Relaxed surfaces of CsRbSiTe3 (C2/m)

Miller indices refer to the conventional cell with roughly a = 14.6 Å, b = 7.7 Å, c = 10.7 Å, beta = 122.8°. A slab's termination, or an adsorbate's site, needn't be the most stable one. Unless it was free, the lattice is the bulk crystal's, which may come from another functional.

A (11-1) slab (4 Cs, 4 Rb, 4 Si and 12 Te atoms), relaxed in r2SCAN+rVV10:
24
Lattice="8.3132 0 0 0.6399 9.7392 0 0 0 27.2287" pbc="T T F"
Cs 2.099 6.366 8.3
Te 4.682 3.712 8.667
Te 6.084 7.658 8.836
Rb 7.181 1.291 9.426
Si 5.955 5.335 9.982
Te 2.643 9.511 10.186
Te 8.155 4.531 10.78
Si 4.804 8.58 10.896
Rb 2.838 2.799 11.879
Te 4.539 6.237 11.968
Te 5.466 0.269 12.43
Cs 0.663 7.568 12.956
Cs 6.617 3.538 14.273
Te 1.173 1.098 14.798
Te 2.74 4.869 15.261
Rb 4.442 8.307 15.35
Si 2.475 2.527 16.333
Te 7.438 6.575 16.449
Te 4.636 1.595 17.043
Si 1.325 5.771 17.246
Rb 7.771 0.076 17.802
Te 1.195 3.448 18.393
Te 2.597 7.394 18.562
Cs 5.18 4.74 18.929

A (110) slab (4 Cs, 4 Rb, 4 Si and 12 Te atoms), relaxed in r2SCAN+rVV10 with the first 12 atoms held:
24
Lattice="8.3132 0 0 -2.9023 9.3187 0 0 0 28.2111" pbc="T T F"
Te 4.656 5.743 11.582
Si -2.349 7.822 11.637
Cs 3.556 2.029 12.159
Te 7.442 0.506 12.458
Te -0.206 7.717 12.84
Rb -0.942 4.267 13.531
Rb 2.811 7.108 14.68
Te 2.075 3.659 15.371
Te 5.643 1.551 15.753
Cs 1.215 0.028 16.052
Si 4.218 3.554 16.574
Te 5.526 5.633 16.629
Rb 6.209 5.006 8.476
Te 5.631 1.564 8.823
Te -1.987 8.785 9.276
Cs 1.863 7.374 9.714
Si 7.753 1.488 10.043
Te 0.726 3.589 10.163
Te 1.143 7.786 18.048
Si 5.331 0.569 18.168
Cs 0.005 4.002 18.498
Te 3.855 2.591 18.935
Te 7.454 0.493 19.388
Rb 3.973 6.37 19.735

A (20-1) slab (4 Cs, 4 Rb, 4 Si and 12 Te atoms), relaxed in r2SCAN+rVV10:
24
Lattice="7.6742 0 0 -3.8371 8.9743 0 0 0 29.9055" pbc="T T F"
Te 0 5.557 8.527
Cs 3.837 5.944 8.575
Rb 0 2.104 9.804
Te 3.837 2.307 9.875
Si 0 6.203 10.897
Te -1.893 7.899 11.455
Te 1.893 7.899 11.455
Si 3.837 0.673 11.706
Te 0 4.393 12.571
Rb 3.837 4.773 12.694
Te 3.837 1.51 14.02
Cs 0 0.986 14.534
Cs 0 6.941 15.371
Te 3.837 6.416 15.886
Rb 3.837 3.153 17.212
Te 0 3.533 17.335
Si 3.837 7.253 18.2
Te 1.893 0.027 18.451
Te 5.781 0.027 18.451
Si 0 1.723 19.008
Te 3.837 5.62 20.03
Rb 0 5.823 20.101
Cs 3.837 1.982 21.33
Te 0 2.369 21.378

A (001) slab (4 Cs, 4 Rb, 4 Si and 12 Te atoms), relaxed in r2SCAN+rVV10:
24
Lattice="7.6742 0 0 -3.8371 7.3746 0 0 0 32.5165" pbc="T T F"
Te 0 5.258 8.12
Rb 3.837 4.993 8.509
Te 3.837 1.71 9.685
Si 0 6.671 10.114
Cs 0 2.182 10.368
Te -1.889 6.027 11.782
Te 1.889 6.027 11.782
Cs 3.837 2.744 13.361
Si 0 5.443 13.46
Te 0 3.045 14.008
Rb 3.837 6.99 15.036
Te 0 6.95 15.4
Te 3.837 3.974 17.116
Rb 0 3.933 17.48
Te 0 0.504 18.509
Si 3.837 5.481 19.056
Cs 3.837 0.806 19.155
Te -1.948 4.897 20.735
Te 1.948 4.897 20.735
Cs 0 1.367 22.149
Si 3.837 4.253 22.403
Te 3.837 1.839 22.832
Rb 0 5.93 24.008
Te 3.837 5.665 24.397

A (11-2) slab (6 Cs, 6 Rb, 6 Si and 18 Te atoms), relaxed in r2SCAN+rVV10 with the first 16 atoms held:
36
Lattice="8.3132 0 0 4.1821 13.9843 0 0 0 31.1298" pbc="T T F"
Te 4.656 1.468 12.515
Cs 1.855 3.918 13.199
Cs 4.196 8.277 13.606
Te 9.708 10.727 14.291
Si 5.964 2.191 14.465
Te 6.283 4.762 14.501
Te 8.107 1.035 14.815
Rb 6.993 13.086 14.935
Rb 8.011 7.836 16.195
Te 2.715 5.902 16.315
Te 4.539 2.175 16.629
Si 4.857 4.746 16.665
Te 5.296 10.195 16.839
Cs 10.808 12.645 17.523
Cs 8.967 3.019 17.931
Te 6.166 5.469 18.615
Te 8.19 6.372 8.348
Cs 5.616 9.009 9.022
Te 9.668 9.963 10.061
Si 9.455 7.364 10.167
Te 3.327 6.304 10.55
Rb 6.18 4.415 10.672
Te 6.252 11.227 11.991
Rb 11.353 12.863 11.985
Si 8.384 10.032 12.309
Te 8.058 7.468 12.373
Si 6.62 10.889 18.821
Te 6.946 13.454 18.757
Rb 3.651 8.058 19.145
Te 8.752 9.694 19.138
Rb 4.641 2.523 20.457
Te 7.495 0.633 20.58
Si 5.549 13.558 20.962
Te 5.336 10.958 21.068
Cs 9.388 11.913 22.108
Te 2.632 0.565 22.782

A (13-1) slab (10 Cs, 10 Rb, 10 Si and 30 Te atoms), relaxed in r2SCAN+rVV10 with the first 24 atoms held:
60
Lattice="12.3989 0 0 3.0354 16.3087 0 0 0 29.9959" pbc="T T F"
Te 13.932 9.14 12.675
Si 8.664 9.157 12.679
Rb 4.72 10.739 13.062
Te 5.145 2.871 13.163
Te 8.285 11.516 13.25
Cs 11.982 12.302 13.44
Cs 6.488 14.899 14.069
Te 10.29 8.021 14.347
Te 10.185 15.684 14.259
Rb 10.714 0.153 14.448
Si 6.77 1.735 14.83
Te 1.502 1.752 14.834
Si 3.519 3.119 15.166
Te 8.788 3.102 15.161
Rb 11.974 4.701 15.548
Te 3.035 13.142 15.649
Te 3.14 5.478 15.737
Cs 6.837 6.264 15.927
Cs 13.742 8.861 16.555
Te 5.04 9.646 16.746
Te 5.145 1.983 16.833
Rb 8.605 10.424 16.934
Si 4.661 12.005 17.317
Te 11.792 12.022 17.321
Te 2.819 14.995 8.222
Cs 13.673 10.843 9.178
Te 4.89 11.463 9.405
Rb 8.379 12.096 9.672
Si 4.447 13.837 9.842
Te 11.563 13.787 9.866
Te 6.509 15.162 10.169
Si 13.573 15.195 10.177
Te 10.251 8.766 10.652
Rb 6.601 0.273 10.781
Te 10.024 1.207 10.865
Cs 1.258 1.773 10.868
Cs 8.789 4.777 11.628
Te 12.426 5.391 11.866
Te 2.835 14.13 11.871
Rb 3.502 6.211 12.239
Te 6.642 7.798 12.345
Si 11.921 7.754 12.34
Te 6.683 13.364 17.651
Si 13.803 13.409 17.656
Rb 9.823 14.952 17.757
Te 10.49 7.032 18.124
Te 13.297 15.771 18.13
Cs 1.501 0.077 18.368
Cs 9.032 3.081 19.128
Te 12.664 3.646 19.131
Rb 3.689 4.581 19.214
Te 3.074 12.397 19.344
Te 6.816 6.001 19.827
Si 12.151 5.968 19.819
Te 1.762 7.375 20.13
Si 8.878 7.326 20.154
Rb 4.946 9.067 20.324
Te 8.435 9.7 20.591
Cs 12.051 10.32 20.818
Te 10.506 6.167 21.774

A (22-1) slab (8 Cs, 8 Rb, 8 Si and 24 Te atoms), relaxed in r2SCAN+rVV10 with the first 18 atoms held:
48
Lattice="8.3132 0 0 -2.2624 17.8055 0 0 0 30.4656" pbc="T T F"
Rb 2.811 5.227 12.889
Te 1.754 13.763 12.903
Si 4.218 1.227 13.357
Si 3.062 15.679 13.712
Te 5.526 3.143 14.166
Rb 4.469 11.678 14.18
Te 5.205 15.142 14.794
Cs 6.626 6.812 14.983
Te 1.637 17.245 15.206
Te 2.74 8.338 15.259
Cs 0.014 0.966 15.483
Te -0.827 10.441 15.672
Te 1.114 4.635 16.3
Rb -0.091 13.905 16.285
Si 1.315 9.905 16.754
Si 2.422 6.551 17.109
Rb 3.829 2.55 17.577
Te 2.623 11.82 17.563
Cs 2.003 7.409 8.348
Te 6.409 8.881 8.495
Te 2.801 10.975 8.758
Te 4.691 5.135 9.583
Rb 3.266 14.268 9.705
Si 4.918 10.468 9.897
Si 5.999 7.088 10.288
Te 6.115 12.432 10.817
Rb 7.215 3.045 10.989
Te -0.18 6.475 11.408
Te 4.582 8.681 11.772
Cs -1.026 15.948 11.769
Te 3.371 17.439 11.826
Cs 0.573 10.144 11.896
Te 2.096 1.768 12.244
Te 4.544 6.01 18.222
Te 1.007 8.144 18.639
Cs 3.804 15.439 18.57
Cs 5.403 9.635 18.696
Te -0.204 16.902 18.693
Te 6.819 1.302 19.058
Rb -0.575 4.732 19.477
Te 6.575 13.151 19.648
Si 0.641 0.689 20.177
Si -0.541 15.115 20.569
Rb 1.111 11.315 20.761
Te 1.949 2.643 20.883
Te 1.576 14.608 21.708
Te -2.032 16.702 21.97
Cs 4.637 0.368 22.118

A (021) slab (6 Cs, 6 Rb, 6 Si and 18 Te atoms), relaxed in r2SCAN+rVV10 with the first 18 atoms held:
36
Lattice="9.7602 0 0 1.927 14.6229 0 0 0 27.8839" pbc="T T F"
Rb 3.264 13.504 11.713
Te 2.645 6.232 11.858
Te 7.486 0.3 12.208
Te 8.473 7.608 12.153
Te 3.554 1.676 12.504
Rb 4.861 9.026 12.649
Te 6.339 12.262 13.099
Cs 5.864 4.557 13.331
Si 7.076 14.601 13.283
Si 8.337 0.817 14.601
Cs 9.55 10.861 14.553
Te 9.074 3.156 14.785
Rb 10.553 6.392 15.235
Te 2.1 13.742 15.38
Te 6.001 0.495 15.676
Te 6.941 7.81 15.731
Te 3.009 9.186 16.026
Rb 2.389 1.914 16.171
Rb 3.729 6.233 8.437
Te 9.936 7.553 8.678
Te 5.973 8.844 9.064
Te 6.819 4.797 9.5
Si 7.589 7.114 9.728
Cs 8.413 11.443 9.91
Cs 9.939 3.568 11.107
Si 10.802 7.955 11.062
Te 1.844 10.278 11.315
Te 3.809 5.14 16.569
Si 4.612 7.463 16.822
Cs 5.475 11.85 16.777
Cs 7.001 3.975 17.974
Si 7.825 8.304 18.156
Te 8.594 10.621 18.384
Te 9.44 6.574 18.82
Te 5.477 7.865 19.206
Rb 1.924 9.185 19.447

A (201) slab (6 Cs, 6 Rb, 6 Si and 18 Te atoms), relaxed in r2SCAN+rVV10 with the first 14 atoms held:
36
Lattice="7.6742 0 0 3.8371 16.1389 0 0 0 28.5576" pbc="T T F"
Te 5.786 9.982 12.249
Te 9.563 9.982 12.249
Te 3.837 5.193 12.861
Cs 7.674 5.787 13.169
Te 3.837 1.119 13.749
Si 7.674 10.376 13.98
Rb 7.674 1.25 14.1
Rb 3.837 12.557 14.458
Si 3.837 3.431 14.578
Te 7.674 12.688 14.809
Cs 3.837 8.02 15.389
Te 7.674 8.614 15.696
Te 1.949 3.825 16.308
Te 5.726 3.825 16.308
Te 9.457 15.936 8.423
Te 7.556 11.26 8.718
Cs 3.658 12.338 8.759
Te 7.725 7.239 9.697
Rb 3.906 7.468 10.139
Si 7.082 0.432 10.206
Rb 3.659 2.449 10.377
Si 7.662 9.562 10.476
Te 7.518 2.747 10.688
Cs 7.946 13.923 11.358
Te 4.212 14.814 11.584
Te 11.136 15.132 16.974
Cs 7.403 16.023 17.2
Te 3.993 11.06 17.87
Si 3.849 4.245 18.082
Rb 7.852 11.357 18.18
Rb 7.605 6.339 18.419
Si 4.43 13.375 18.351
Te 3.787 6.568 18.861
Cs 7.853 1.468 19.798
Te 3.955 2.547 19.84
Te 5.891 14.009 20.135

A (010) slab (6 Cs, 6 Rb, 6 Si and 18 Te atoms), relaxed in r2SCAN+rVV10:
36
Lattice="10.7757 0 0 2.4271 12.159 0 0 0 27.8311" pbc="T T F"
Te 0 0 8.185
Si 0.981 1.476 10.038
Cs 7.321 2.165 10.047
Cs 5.882 9.994 10.047
Si 12.222 10.683 10.038
Te 10.734 3.721 10.053
Te 2.469 8.438 10.053
Te 3.448 1.506 10.178
Te 9.754 10.653 10.178
Rb 3.262 5.044 10.316
Rb 9.941 7.115 10.316
Te 0 0 11.942
Te 6.601 6.08 12.014
Rb 3.177 1.097 13.916
Te 6.56 2.37 13.916
Cs 10.167 3.557 13.916
Si 5.585 4.622 13.916
Te 3.132 4.774 13.916
Te 10.071 7.385 13.916
Si 7.618 7.537 13.916
Cs 3.036 8.602 13.916
Te 6.643 9.789 13.916
Rb 10.026 11.062 13.916
Te 6.601 6.08 15.818
Te 0 0 15.889
Rb 3.262 5.044 17.515
Rb 9.941 7.115 17.515
Te 3.448 1.506 17.653
Te 9.754 10.653 17.653
Si 0.981 1.476 17.793
Cs 7.321 2.165 17.785
Te 10.734 3.721 17.778
Te 2.469 8.438 17.778
Cs 5.882 9.994 17.785
Si 12.222 10.683 17.793
Te 0 0 19.646

A (31-1) slab (6 Cs, 6 Rb, 6 Si and 18 Te atoms), relaxed in r2SCAN+rVV10 with the first 14 atoms held:
36
Lattice="9.7602 0 0 -4.2712 12.5206 0 0 0 30.1679" pbc="T T F"
Rb -1.337 4.664 12.609
Rb 4.354 1.069 13.445
Te 3.158 11.753 13.75
Te 2.275 4.322 14.072
Cs 6.368 9.774 14.152
Si 4.611 5.402 14.377
Te -0.173 7.632 14.776
Te 6.207 3.834 15.392
Si 1.423 6.064 15.791
Cs -0.334 1.692 16.015
Te 3.759 7.144 16.096
Te -1.395 12.234 16.418
Rb 1.68 10.397 16.723
Rb 7.371 6.801 17.559
Te 2.173 0.781 8.114
Rb 1.21 11.965 8.594
Te 4.741 10.987 10.038
Cs 3.363 3.688 10.225
Si -2.663 12.141 10.178
Te 6.745 2.022 10.722
Te -0.984 10.642 11.192
Si 8.226 0.283 11.663
Cs 2.179 8.61 12.028
Te 0.816 1.262 12.062
Te 5.306 6.462 12.267
Te 0.728 5.003 17.901
Cs 3.855 2.856 18.14
Te 5.218 10.204 18.105
Si -2.192 11.183 18.504
Te 7.018 0.823 18.976
Te -0.711 9.444 19.445
Cs 2.671 7.778 19.943
Si 4.426 11.846 19.989
Te 1.293 0.479 20.13
Rb 0.553 12.021 21.574
Te 3.861 10.685 22.054
